Computed properties of Hf2SeSF4 (P4/mmm)

This crystal was built from HfSF2 (P4/mmm; itself a randomly generated crystal) by making a 1 + 1 superlattice of S and Se (001) planes (on the ordered crystal's own axes).

We optimised the atoms and lattice with plane-wave PBE in VASP, keeping the symmetry. We then ran the hybrid PBE0@PBE (GPAW) on the result. For comparison we relaxed it with the machine-learned potential PET-MAD-S 1.6+D3(BJ).

Computing times, on virtual CPUs of a shared server
Method | k-points | One run
PBE (VASP) | 6×6×3 | not given
GLLB-SC (GPAW) | 6×6×3 | 84 s on 2 CPUs
PBE0@PBE (GPAW) | 4×4×2 | 3.2 min on 2 CPUs
PET-MAD-S 1.6+D3(BJ) | n/a | under 1 s on 1 CPU
One run is the wall time to compute the 8-atom cell from scratch, at fixed geometry with those k-points, plus any analysis of its bands, orbitals and charges, which differs between methods.

The formation energy's elemental references include the S8 molecule.

The crystal is tetragonal (P4/mmm). Its primitive cell in POSCAR format:
Hf2SeSF4
1.0
4.1522 0 0
0 4.1522 0
0 0 9.9398
F Se S Hf
4 1 1 2
Direct
0.5 0 0.2568
0.5 0 0.7432
0 0.5 0.2568
0 0.5 0.7432
0.5 0.5 0
0.5 0.5 0.5
0.5 0.5 0.2567
0.5 0.5 0.7433

Hf has 4 F at 2.08, 1 S at 2.42 and 1 Se at 2.55 Å.

Property | PBE | PBE0@PBE | PET-MAD-S 1.6+D3(BJ)
Band gap (eV) | 1.23 | 2.93 | n/a
Formation energy (eV/atom) | −2.753 | n/a | −3.002
Volume per atom (Å³) | 21.42 | n/a | 21.15
Bulk modulus (GPa) | 93 | n/a | 99
Harmonic-mean hole mass (m_e) | 0.47 | n/a | n/a
Shear modulus (GPa) | 45 | n/a | 47

In PBE the gap is indirect; the valence edge is mainly Se p and S p; the conduction edge is mainly Hf d. GLLB-SC in the program GPAW disagrees on the harmonic-mean hole mass, giving 0.71 m_e.

At 0 K, PBE finds no imaginary vibration at the zone centre, though PET-MAD-S 1.6+D3(BJ) finds a vibration that is very soft or unstable.